Relaxed surfaces of TeLi2O6H4 (P1)

Miller indices refer to the conventional cell with roughly a = 5.3 Å, b = 5.3 Å, c = 5.0 Å, alpha = 109.8°, beta = 94.6°, gamma = 120.0°. A slab's termination, or an adsorbate's site, needn't be the most stable one. Unless it was free, the lattice is the bulk crystal's, which may come from another functional.

A (001) slab (12 H, 6 Li, 18 O and 3 Te atoms), relaxed in r2SCAN+rVV10 with the first 13 atoms held:
39
Lattice="5.2727 0 0 2.6746 4.565 0 0 0 27.0577" pbc="T T F"
H 2.676 1.093 11.6
H 7.212 4.152 11.57
O 2.199 1.329 12.441
O 4.602 2.71 12.423
O 7.394 4.171 12.534
Li 5.655 1.163 13.5
Te 3.079 2.747 13.494
Li 5.591 4.191 13.608
O 6.678 2.623 14.508
O 3.801 1.254 14.559
O 3.784 4.063 14.613
H 1.667 2.352 15.445
H 3.504 1.294 15.488
H 2.098 0.366 7.101
H 5.1 2.124 7.175
O 1.891 0.481 8.034
O 4.6 2.24 7.991
O 7.003 3.572 7.991
Li 2.794 2.126 8.945
Li 5.325 0.503 9.078
Te 5.533 3.649 9.083
O 3.83 3.548 10.045
O 6.197 2.114 10.117
O 3.546 0.406 10.2
H 5.882 2.126 11.04
H 4.072 3.284 10.986
H 4.773 3.227 15.986
H 0.266 0.147 16.077
O 2.204 1.78 16.837
O 5.085 0.37 16.938
O 4.971 3.227 16.95
Te 5.962 1.83 17.913
Li 3.242 0.183 17.971
Li 3.157 3.257 18.098
O 4.234 1.691 18.933
O 1.39 0.329 19.029
O 6.608 3.121 19.045
H 1.658 0.685 19.883
H 4.442 1.853 19.86
